Relaxed surfaces of Pm3Ag2 (P4/mmm)

Miller indices refer to the conventional cell with roughly a = 3.7 Å, c = 20.2 Å. A slab's termination, or an adsorbate's site, needn't be the most stable one. Unless it was free, the lattice is the bulk crystal's, which may come from another functional.

A (001) slab (4 Ag and 6 Pm atoms), relaxed in RPBE with the first 6 atoms held:
10
Lattice="3.7708 0 0 0 3.7708 0 0 0 33.2496" pbc="T T F"
Pm 0 0 11.531
Ag 1.885 1.885 13.431
Pm 0 0 15.324
Ag 1.885 1.885 17.217
Pm 0 0 19.117
Ag 1.885 1.885 21.018
Pm 0 0 7.858
Ag 1.885 1.885 9.578
Pm 0 0 22.934
Pm 1.885 1.885 25.39

A (001) slab with CO added as an adsorbate (8 Ag, 1 C, 1 O and 12 Pm atoms), relaxed in RPBE with the first 16 atoms held:
22
Lattice="3.7708 3.7708 0 -3.7708 3.7708 0 0 0 33.2496" pbc="T T F"
Pm -1.885 1.885 6.61
Pm 1.885 1.885 6.61
Pm 0 0 9.066
Pm 0 3.771 9.066
Ag -1.885 1.885 10.981
Ag 1.885 1.885 10.981
Pm 0 0 12.883
Pm 0 3.771 12.883
Ag -1.885 1.885 14.782
Ag 1.885 1.885 14.782
Pm 0 0 16.676
Pm 0 3.771 16.676
Ag -1.885 1.885 18.569
Ag 1.885 1.885 18.569
Pm 0 0 20.468
Pm 0 3.771 20.468
Ag 1.817 1.829 22.263
Ag -1.857 1.873 22.414
Pm -0.117 7.41 24.252
Pm -0.003 3.69 24.366
C 1.946 2.107 24.804
O 0.804 1.694 25.421

A (001) slab with CO added as an adsorbate (8 Ag, 1 C, 1 O and 12 Pm atoms), relaxed in RPBE with the first 16 atoms held:
22
Lattice="3.7708 3.7708 0 -3.7708 3.7708 0 0 0 33.2496" pbc="T T F"
Pm -1.885 1.885 6.61
Pm 1.885 1.885 6.61
Pm 0 0 9.066
Pm 0 3.771 9.066
Ag -1.885 1.885 10.981
Ag 1.885 1.885 10.981
Pm 0 0 12.883
Pm 0 3.771 12.883
Ag -1.885 1.885 14.782
Ag 1.885 1.885 14.782
Pm 0 0 16.676
Pm 0 3.771 16.676
Ag -1.885 1.885 18.569
Ag 1.885 1.885 18.569
Pm 0 0 20.468
Pm 0 3.771 20.468
Ag -1.781 5.656 22.276
Ag 1.826 5.656 22.417
Pm 0.016 0.027 24.313
Pm 0.016 3.744 24.313
C 1.812 1.885 24.74
O -0.729 5.656 25.396

A (001) slab with CO added as an adsorbate (8 Ag, 1 C, 1 O and 12 Pm atoms), relaxed in RPBE with the first 16 atoms held:
22
Lattice="3.7708 3.7708 0 -3.7708 3.7708 0 0 0 33.2496" pbc="T T F"
Pm 0 0 6.608
Pm 0 3.771 6.608
Ag -1.885 1.885 8.328
Ag 1.885 1.885 8.328
Pm 0 0 10.281
Pm 0 3.771 10.281
Ag -1.885 1.885 12.181
Ag 1.885 1.885 12.181
Pm 0 0 14.074
Pm 0 3.771 14.074
Ag -1.885 1.885 15.967
Ag 1.885 1.885 15.967
Pm 0 0 17.867
Pm 0 3.771 17.867
Ag -1.885 1.885 19.768
Ag 1.885 1.885 19.768
Pm -0.001 3.768 21.58
Pm 3.767 3.768 21.78
C 3.65 3.765 24.104
Pm 1.829 1.953 24.298
Pm 1.83 5.578 24.301
O 3.146 3.762 25.381

A (001) slab (4 Ag and 6 Pm atoms), relaxed in r2SCAN with the first 5 atoms held:
10
Lattice="3.7039 0 0 0 3.7039 0 0 0 32.9013" pbc="T T F"
Ag 1.852 1.852 13.309
Pm 0 0 15.16
Ag 1.852 1.852 17.01
Pm 0 0 18.875
Ag 1.852 1.852 20.742
Pm 0 0 7.837
Ag 1.852 1.852 9.514
Pm 0 0 11.436
Pm 0 0 22.595
Pm 1.852 1.852 25.032

A (110) slab (16 Ag and 24 Pm atoms), relaxed in r2SCAN:
40
Lattice="5.2381 0 0 0 20.0031 0 0 0 23.3371" pbc="T T F"
Pm 2.619 0 7.675
Pm 2.619 3.73 7.682
Pm 2.619 16.273 7.682
Pm 2.619 7.405 7.839
Pm 2.619 12.598 7.839
Ag 0 1.858 8.003
Ag 0 5.611 7.986
Pm 0 10.002 7.99
Ag 0 14.392 7.986
Ag 0 18.145 8.003
Ag 2.619 1.854 10.138
Ag 2.619 18.15 10.138
Ag 2.619 5.517 10.215
Ag 2.619 14.486 10.215
Pm 2.619 10.002 10.264
Pm 0 0 10.446
Pm 0 3.715 10.416
Pm 0 7.471 10.436
Pm 0 12.532 10.436
Pm 0 16.288 10.416
Pm 2.619 0 12.891
Pm 2.619 3.715 12.921
Pm 2.619 7.471 12.901
Pm 2.619 12.532 12.901
Pm 2.619 16.288 12.921
Ag 0 5.517 13.122
Pm 0 10.002 13.073
Ag 0 14.486 13.122
Ag 0 1.854 13.199
Ag 0 18.15 13.199
Ag 2.619 1.858 15.335
Pm 2.619 10.002 15.347
Ag 2.619 18.145 15.335
Ag 2.619 5.611 15.351
Ag 2.619 14.392 15.351
Pm 0 7.405 15.498
Pm 0 12.598 15.498
Pm 0 0 15.662
Pm 0 3.73 15.655
Pm 0 16.273 15.655

A (105) slab (16 Ag and 24 Pm atoms), relaxed in r2SCAN with the first 20 atoms held:
40
Lattice="3.7039 0 0 0 27.2597 0 0 0 24.4237" pbc="T T F"
Pm 0 2.928 10.458
Ag 1.852 0.322 10.569
Pm 0 24.953 10.659
Ag 1.852 22.327 10.751
Pm 1.852 6.081 10.853
Pm 0 19.711 10.853
Pm 0 14.468 11.047
Ag 1.852 17.095 10.955
Ag 1.852 11.84 11.137
Pm 0 9.234 11.248
Pm 0 0.412 13.176
Ag 1.852 25.065 13.286
Pm 0 22.437 13.377
Ag 1.852 19.811 13.469
Pm 1.852 3.565 13.571
Pm 0 17.195 13.571
Ag 1.852 14.578 13.673
Pm 0 11.952 13.765
Ag 1.852 9.324 13.855
Pm 0 6.717 13.966
Pm 0 5.423 7.873
Pm 0 0.192 7.961
Ag 1.852 2.8 8.044
Pm 0 22.259 8.142
Ag 1.852 24.871 8.232
Pm 1.852 8.583 8.266
Pm 0 17.057 8.343
Ag 1.852 19.663 8.424
Pm 0 11.798 8.614
Ag 1.852 14.473 8.622
Ag 1.852 22.433 15.802
Pm 0 25.108 15.81
Ag 1.852 17.242 15.999
Pm 0 19.848 16.081
Pm 1.852 1.063 16.158
Ag 1.852 12.034 16.192
Pm 0 14.646 16.282
Ag 1.852 6.845 16.379
Pm 0 9.454 16.462
Pm 0 4.223 16.55

A (111) slab (32 Ag and 48 Pm atoms), relaxed in r2SCAN:
80
Lattice="10.4761 0 0 2.619 20.1738 0 0 0 25.8675" pbc="T T F"
Pm 10.473 0.014 7.977
Pm 10.479 3.782 8.234
Ag 2.39 1.959 8.317
Ag 8.086 1.967 8.314
Pm 5.237 3.411 8.364
Ag 2.689 5.42 8.76
Ag 7.787 5.409 8.761
Pm 5.24 7.226 8.798
Pm 10.473 7.276 8.854
Pm 2.629 9.834 9.24
Pm 7.847 9.81 9.281
Pm 5.267 12.444 9.379
Pm 10.447 12.423 9.378
Ag 2.611 14.127 9.679
Ag 7.865 14.238 9.742
Pm 5.165 16.174 9.7
Pm 10.55 16.177 9.684
Ag 2.615 18.084 10.139
Ag 7.859 17.855 10.248
Pm 5.438 19.85 10.313
Pm 10.271 19.856 10.309
Ag 10.48 1.567 10.523
Ag 5.232 1.649 10.889
Pm 2.578 3.327 10.992
Pm 7.899 3.318 10.998
Ag 5.236 5.077 10.95
Ag 10.479 5.163 11.029
Pm 2.663 7.044 11.401
Pm 7.813 7.018 11.41
Pm 5.234 9.575 11.52
Pm 10.48 9.564 11.542
Pm 2.614 12.041 11.938
Ag 10.461 14.031 11.94
Pm 7.861 12.072 11.976
Ag 5.252 14.013 11.958
Pm 2.622 15.743 12.292
Pm 7.853 15.776 12.337
Ag 10.545 17.629 12.529
Ag 5.166 17.648 12.556
Pm 2.612 19.585 12.806
Pm 7.864 19.402 13.061
Ag 2.691 1.166 13.312
Ag 7.788 1.185 13.338
Pm 10.48 3.037 13.531
Pm 5.235 3.071 13.576
Ag 2.605 4.801 13.91
Ag 7.872 4.783 13.928
Pm 10.472 6.742 13.892
Pm 5.243 6.773 13.93
Pm 2.623 9.239 14.347
Pm 7.854 9.25 14.326
Pm 5.194 11.77 14.466
Pm 10.521 11.796 14.457
Ag 7.855 13.65 14.839
Ag 2.621 13.737 14.917
Pm 5.279 15.487 14.875
Pm 10.434 15.495 14.87
Ag 2.625 17.165 14.978
Ag 7.853 17.247 15.344
Ag 10.475 0.959 15.619
Pm 5.038 19.137 15.555
Pm 10.682 19.132 15.559
Ag 5.242 0.73 15.728
Ag 10.469 4.576 16.126
Pm 2.692 2.64 16.167
Pm 7.783 2.637 16.184
Ag 5.246 4.687 16.189
Pm 2.59 6.37 16.488
Pm 7.886 6.391 16.49
Pm 5.229 8.98 16.628
Pm 10.486 9.004 16.586
Pm 7.86 11.538 17.014
Pm 2.617 11.588 17.07
Ag 5.168 13.394 17.108
Ag 10.546 13.405 17.106
Pm 2.62 15.402 17.504
Pm 7.854 15.032 17.633
Ag 10.247 16.847 17.554
Ag 5.467 16.855 17.55
Pm 7.86 18.8 17.89
